Relaxed structures from a DFT study of Ru on C's site in SiC (P63mc); 4H polytype, quasi-cubic (k) C site, neutral

They can include metastable forms, forms that only their symmetry keeps from distorting, and reference structures, such as a clean host or a free molecule. Many lattices were held, and may come from another functional.

A supercell with the defect (35 C, 1 Ru and 36 Si atoms), relaxed in r2SCAN:
72
Lattice="9.228 0 0 4.614 7.9917 0 0 0 10.0714" pbc="T T T"
Si 4.613 2.664 0.012
Si 9.227 5.328 0.002
Ru 0 0.001 1.784
C 3.121 0.007 1.882
C 6.106 0.008 1.88
C 1.567 2.7 1.88
C 4.613 2.664 1.897
C 7.661 2.7 1.882
C 3.058 5.286 1.882
C 6.168 5.284 1.88
C 9.227 5.328 1.888
Si 3.075 1.776 2.523
Si 6.152 1.776 2.523
Si 4.613 4.441 2.523
Si 7.687 4.439 2.512
Si 10.768 4.438 2.512
Si 9.228 7.107 2.512
Si 9.229 1.99 2.605
Si 6.336 6.996 2.604
Si 12.118 6.998 2.604
C 3.072 1.774 4.418
C 6.155 1.774 4.418
C 4.613 4.444 4.418
C 7.692 4.441 4.404
C 10.763 4.441 4.404
C 9.228 7.102 4.404
C 9.228 1.82 4.467
C 6.189 7.082 4.467
C 12.266 7.083 4.467
Si -0.001 0 4.991
Si 3.095 0 5.049
Si 6.132 0 5.049
Si 1.547 2.681 5.049
Si 4.613 2.664 5.036
Si 7.68 2.681 5.049
Si 6.161 5.311 5.049
Si 9.227 5.328 5.033
Si 12.293 5.312 5.049
C -0.001 0 6.903
C 4.613 2.664 6.925
C 7.682 2.68 6.919
C 10.773 2.68 6.92
C 6.162 5.314 6.92
C 9.227 5.328 6.922
C 12.293 5.314 6.919
C 7.707 7.99 6.919
C 10.748 7.99 6.92
Si 1.565 0.904 7.499
Si 7.663 0.904 7.499
Si 4.613 6.185 7.499
Si 4.613 0.894 7.567
Si 6.147 3.549 7.567
Si 3.081 3.55 7.567
Si 9.228 3.553 7.553
Si 7.691 6.215 7.553
Si 10.764 6.216 7.553
C 1.582 0.913 9.375
C 7.646 0.914 9.375
C 9.228 3.552 9.446
C 4.613 6.166 9.375
C 7.689 6.216 9.446
C 10.766 6.216 9.446
C 4.613 0.889 9.453
C 3.077 3.552 9.453
C 6.151 3.551 9.453
Si -0.001 0 9.695
Si 7.692 2.666 10.069
Si 10.764 2.666 10.068
Si 6.154 5.329 10.068
Si 12.301 5.329 10.069
Si 7.69 7.989 10.069
Si 10.765 7.99 10.068

A supercell with the defect (127 C, 1 Ru and 128 Si atoms), relaxed in r2SCAN:
256
Lattice="12.304 0 0 6.152 10.6556 0 0 0 20.1428" pbc="T T T"
Si 4.612 2.662 -0.002
Si 7.69 2.663 -0.002
Si 6.151 5.328 -0.002
Si 12.303 5.328 0
Si 10.766 7.991 0
Si 13.841 7.991 0
Ru 18.45 10.651 1.805
C 3.141 0.004 1.882
C 6.151 0.004 1.883
C 9.161 0.008 1.883
C 1.574 2.719 1.883
C 4.614 2.664 1.888
C 7.689 2.665 1.888
C 10.729 2.724 1.886
C 3.079 5.325 1.883
C 6.152 5.327 1.888
C 9.226 5.327 1.884
C 12.303 5.333 1.89
C 4.587 7.929 1.884
C 7.723 7.929 1.886
C 10.769 7.988 1.89
C 13.838 7.989 1.891
Si 3.077 1.777 2.526
Si 6.152 1.779 2.517
Si 9.229 1.78 2.528
Si 4.616 4.439 2.517
Si 7.69 4.44 2.516
Si 10.748 4.468 2.519
Si 13.858 4.468 2.52
Si 6.155 7.102 2.528
Si 9.243 7.074 2.519
Si 12.305 7.104 2.52
Si 15.365 7.075 2.521
Si 10.798 9.767 2.521
Si 13.81 9.769 2.521
Si 12.303 2.005 2.605
Si 16.714 9.649 2.61
Si 7.889 9.651 2.606
C 3.074 1.775 4.422
C 6.154 1.777 4.413
C 9.233 1.776 4.423
C 4.615 4.441 4.413
C 7.692 4.441 4.413
C 10.764 4.448 4.416
C 13.847 4.448 4.417
C 6.154 7.109 4.423
C 9.234 7.098 4.416
C 12.306 7.105 4.414
C 15.378 7.099 4.417
C 10.775 9.769 4.417
C 13.836 9.769 4.417
C 12.305 1.823 4.471
C 7.731 9.745 4.472
C 16.88 9.746 4.473
Si 0.001 0.001 5.007
Si 6.152 0.002 5.043
Si 4.615 2.665 5.038
Si 7.69 2.665 5.038
Si 3.078 5.327 5.043
Si 6.153 5.327 5.038
Si 9.227 5.327 5.043
Si 12.304 5.33 5.039
Si 10.768 7.991 5.039
Si 13.841 7.991 5.04
Si 3.095 0.002 5.063
Si 9.21 0.003 5.065
Si 1.549 2.679 5.063
Si 10.756 2.68 5.064
Si 4.608 7.975 5.065
Si 7.698 7.975 5.064
C 0 0 6.913
C 3.084 0.003 6.942
C 6.152 0.002 6.93
C 9.22 0.003 6.943
C 1.545 2.669 6.942
C 4.615 2.664 6.927
C 7.689 2.665 6.927
C 10.759 2.669 6.942
C 3.078 5.327 6.93
C 6.152 5.326 6.927
C 9.226 5.327 6.93
C 12.304 5.328 6.926
C 4.613 7.983 6.943
C 7.691 7.983 6.942
C 10.766 7.991 6.926
C 13.842 7.992 6.927
Si 1.536 0.886 7.556
Si 4.616 0.89 7.564
Si 7.685 0.891 7.565
Si 10.766 0.887 7.556
Si 3.08 3.552 7.564
Si 6.151 3.551 7.557
Si 9.222 3.552 7.564
Si 12.303 3.553 7.561
Si 4.614 6.21 7.565
Si 7.688 6.21 7.564
Si 10.764 6.215 7.556
Si 13.842 6.214 7.556
Si 6.151 8.88 7.556
Si 9.229 8.878 7.561
Si 12.303 8.88 7.556
Si 15.377 8.878 7.561
C 1.535 0.886 9.449
C 10.765 0.886 9.449
C 6.15 3.55 9.45
C 10.763 6.214 9.448
C 13.841 6.214 9.448
C 6.15 8.879 9.449
C 12.302 8.879 9.448
C 4.614 0.888 9.454
C 7.686 0.888 9.454
C 3.077 3.55 9.454
C 9.223 3.55 9.454
C 12.302 3.551 9.451
C 4.613 6.211 9.454
C 7.687 6.211 9.454
C 9.227 8.877 9.451
C 15.377 8.877 9.452
Si -0.001 -0.001 10.07
Si 3.075 0 10.07
Si 6.151 0 10.073
Si 9.226 0 10.07
Si 1.538 2.663 10.07
Si 4.615 2.664 10.075
Si 7.687 2.664 10.075
Si 10.764 2.663 10.07
Si 3.076 5.326 10.073
Si 6.151 5.325 10.075
Si 9.226 5.326 10.073
Si 12.303 5.328 10.07
Si 4.613 7.99 10.07
Si 7.689 7.99 10.07
Si 10.766 7.99 10.07
Si 13.84 7.99 10.07
C 0 0 11.955
C 3.077 0 11.956
C 6.152 0 11.957
C 9.227 0 11.956
C 1.538 2.664 11.956
C 4.615 2.664 11.959
C 7.689 2.664 11.959
C 10.765 2.664 11.956
C 3.076 5.328 11.957
C 6.152 5.326 11.959
C 9.228 5.328 11.957
C 12.304 5.329 11.955
C 4.614 7.991 11.956
C 7.69 7.991 11.956
C 10.767 7.991 11.955
C 13.841 7.991 11.955
Si 3.078 1.777 12.584
Si 6.153 1.776 12.589
Si 9.228 1.777 12.584
Si 12.305 1.777 12.582
Si 4.614 4.441 12.589
Si 7.691 4.441 12.589
Si 10.767 4.443 12.583
Si 13.842 4.443 12.583
Si 6.153 7.103 12.584
Si 9.231 7.104 12.583
Si 12.305 7.104 12.586
Si 15.379 7.104 12.583
Si 7.691 9.768 12.582
Si 10.768 9.767 12.583
Si 13.841 9.767 12.583
Si 16.918 9.768 12.582
C 3.079 1.778 14.475
C 6.154 1.777 14.481
C 9.229 1.778 14.475
C 12.306 1.779 14.473
C 4.616 4.442 14.481
C 7.693 4.442 14.481
C 10.769 4.446 14.473
C 13.844 4.446 14.473
C 6.154 7.104 14.475
C 9.234 7.104 14.473
C 12.306 7.106 14.479
C 15.378 7.104 14.473
C 7.694 9.769 14.473
C 10.772 9.767 14.473
C 13.841 9.767 14.473
C 16.919 9.769 14.473
Si 0.001 0.001 15.088
Si 6.153 0 15.101
Si 4.615 2.665 15.102
Si 7.691 2.665 15.102
Si 10.767 2.672 15.088
Si 13.844 2.672 15.088
Si 3.076 5.33 15.101
Si 6.153 5.329 15.103
Si 9.23 5.329 15.101
Si 12.305 5.33 15.101
Si 7.697 7.989 15.088
Si 10.769 7.992 15.101
Si 13.842 7.992 15.101
Si 16.914 7.989 15.089
Si 9.235 10.654 15.088
Si 15.376 10.654 15.089
C 0.001 0.001 16.981
C 6.153 -0.001 16.988
C 4.615 2.665 16.989
C 7.69 2.665 16.989
C 10.765 2.678 16.969
C 13.844 2.678 16.968
C 6.153 5.328 16.989
C 9.23 5.329 16.988
C 12.305 5.33 16.99
C 15.379 5.329 16.988
C 7.701 7.984 16.969
C 10.768 7.992 16.99
C 13.842 7.992 16.99
C 16.908 7.985 16.969
C 9.241 10.651 16.968
C 15.369 10.651 16.969
Si 1.567 0.905 17.567
Si 4.617 0.888 17.618
Si 7.686 0.888 17.619
Si 10.737 0.905 17.568
Si 3.078 3.554 17.618
Si 6.152 3.551 17.623
Si 9.226 3.555 17.619
Si 12.304 3.553 17.614
Si 4.612 6.212 17.619
Si 7.691 6.212 17.619
Si 10.766 6.216 17.623
Si 13.842 6.216 17.623
Si 6.152 8.846 17.568
Si 9.229 8.879 17.614
Si 12.304 8.879 17.623
Si 15.379 8.879 17.615
C 1.581 0.913 19.445
C 10.719 0.914 19.447
C 6.152 8.825 19.448
C 4.614 0.886 19.511
C 7.686 0.886 19.511
C 3.075 3.552 19.511
C 6.15 3.55 19.517
C 9.225 3.553 19.512
C 12.302 3.55 19.512
C 4.611 6.212 19.512
C 7.69 6.212 19.512
C 10.764 6.214 19.517
C 13.841 6.215 19.517
C 9.226 8.878 19.512
C 12.303 8.878 19.517
C 15.379 8.879 19.513
Si 0 0 19.786
Si 6.151 0.001 20.138
Si 10.766 2.671 20.139
Si 13.84 2.669 20.137
Si 3.077 5.326 20.138
Si 9.226 5.326 20.14
Si 7.696 7.988 20.139
Si 16.912 7.988 20.137
Si 9.232 10.651 20.136
Si 15.375 10.652 20.137

A supercell with the defect (35 C, 1 Ru and 36 Si atoms), relaxed in HSE06 with r2SCAN's correction to the forces for the k-mesh:
72
Lattice="9.2062 0 0 4.6031 7.9728 0 0 0 10.0483" pbc="T T T"
Si 4.6 2.654 0.025
Si 7.678 2.659 0.036
Si 10.729 2.659 0.036
Si 6.142 5.318 0.034
Si 9.203 5.313 0.021
Si 12.263 5.319 0.037
Si 7.668 7.96 0.037
Si 10.738 7.96 0.038
Ru 0.001 0.001 1.31
C 3.104 0 1.909
C 6.101 0 1.908
C 1.554 2.686 1.908
C 4.603 2.657 1.901
C 7.652 2.684 1.912
C 3.051 5.285 1.909
C 6.15 5.284 1.908
C 9.206 5.315 1.896
Si 3.072 1.774 2.52
Si 6.138 1.772 2.521
Si 9.209 1.814 2.541
Si 4.603 4.431 2.521
Si 7.675 4.433 2.523
Si 10.744 4.43 2.52
Si 6.174 7.069 2.537
Si 9.209 7.09 2.519
Si 12.245 7.07 2.536
C 3.075 1.778 4.415
C 6.143 1.778 4.416
C 4.609 4.435 4.415
C 7.683 4.439 4.407
C 10.74 4.439 4.406
C 6.153 7.088 4.45
C 9.212 7.085 4.406
C 12.27 7.087 4.448
C 9.213 1.791 4.45
Si 0.002 0.004 5.006
Si 3.085 0.001 5.019
Si 6.128 0.001 5.02
Si 4.606 2.661 5.033
Si 7.67 2.674 5.02
Si 10.748 2.674 5.02
Si 6.148 5.309 5.02
Si 9.209 5.319 5.031
Si 12.268 5.309 5.019
C 4.604 2.657 6.925
C 7.667 2.683 6.9
C 10.747 2.684 6.9
C 6.157 5.298 6.901
C 9.207 5.316 6.92
C 12.257 5.298 6.899
C 7.698 7.964 6.899
C 10.717 7.965 6.9
C 0.003 0 7.037
Si 1.632 0.94 7.488
Si 7.571 0.943 7.489
Si 4.602 6.083 7.489
Si 4.601 0.886 7.565
Si 3.07 3.54 7.565
Si 6.132 3.538 7.565
Si 9.205 3.546 7.554
Si 7.674 6.197 7.554
Si 10.736 6.197 7.554
Si 4.6 7.969 9.148
C 1.583 0.911 9.377
C 4.598 0.874 9.448
C 7.613 0.911 9.381
C 3.058 3.541 9.448
C 6.136 3.54 9.446
C 9.2 3.535 9.439
C 4.595 6.134 9.379
C 7.664 6.197 9.439
C 10.736 6.196 9.439

A supercell with the defect (35 C, 1 Ru and 36 Si atoms), relaxed in PBEsol with r2SCAN's correction to the forces for the k-mesh:
72
Lattice="9.2371 0 0 4.6185 7.9995 0 0 0 10.0796" pbc="T T T"
Si 4.614 2.664 0.012
Si 9.233 5.331 -0.001
Ru 0.004 0.003 1.75
C 3.122 0.006 1.883
C 6.115 0.008 1.88
C 1.569 2.7 1.88
C 4.618 2.665 1.898
C 7.669 2.7 1.882
C 3.064 5.292 1.883
C 6.172 5.289 1.881
C 9.237 5.332 1.887
Si 3.08 1.778 2.523
Si 6.161 1.779 2.523
Si 4.62 4.447 2.523
Si 7.699 4.446 2.513
Si 10.78 4.445 2.512
Si 9.241 7.114 2.512
Si 9.24 1.988 2.604
Si 6.338 7.007 2.604
Si 12.144 7.013 2.602
C 3.082 1.782 4.419
C 6.168 1.782 4.419
C 4.625 4.454 4.419
C 7.707 4.452 4.404
C 10.78 4.452 4.403
C 9.244 7.113 4.404
C 9.244 1.825 4.469
C 6.2 7.095 4.468
C 12.286 7.097 4.468
Si 0.003 0.003 4.988
Si 3.102 0.003 5.048
Si 6.141 0.004 5.05
Si 1.553 2.687 5.05
Si 4.621 2.67 5.038
Si 7.691 2.688 5.049
Si 3.072 5.32 5.048
Si 6.171 5.319 5.05
Si 9.24 5.337 5.035
C 0.001 0 6.909
C 4.619 2.666 6.929
C 7.691 2.684 6.922
C 10.784 2.684 6.923
C 6.17 5.317 6.923
C 9.238 5.333 6.926
C 12.305 5.318 6.922
C 7.717 7.996 6.922
C 10.758 7.997 6.923
Si 1.567 0.903 7.499
Si 7.667 0.904 7.498
Si 4.616 6.186 7.498
Si 4.615 0.892 7.573
Si 6.151 3.549 7.573
Si 3.082 3.551 7.573
Si 9.235 3.554 7.558
Si 7.697 6.218 7.558
Si 10.774 6.219 7.558
C 1.58 0.909 9.38
C 7.644 0.912 9.38
C 4.611 6.161 9.38
C 4.611 0.884 9.461
C 3.073 3.55 9.461
C 6.15 3.549 9.461
C 9.23 3.549 9.452
C 7.69 6.216 9.453
C 10.77 6.217 9.453
Si 13.851 7.996 9.666
Si 7.697 2.666 10.077
Si 10.77 2.665 10.076
Si 6.157 5.332 10.077
Si 12.309 5.333 10.078
Si 7.693 7.993 10.078
Si 10.773 7.994 10.077
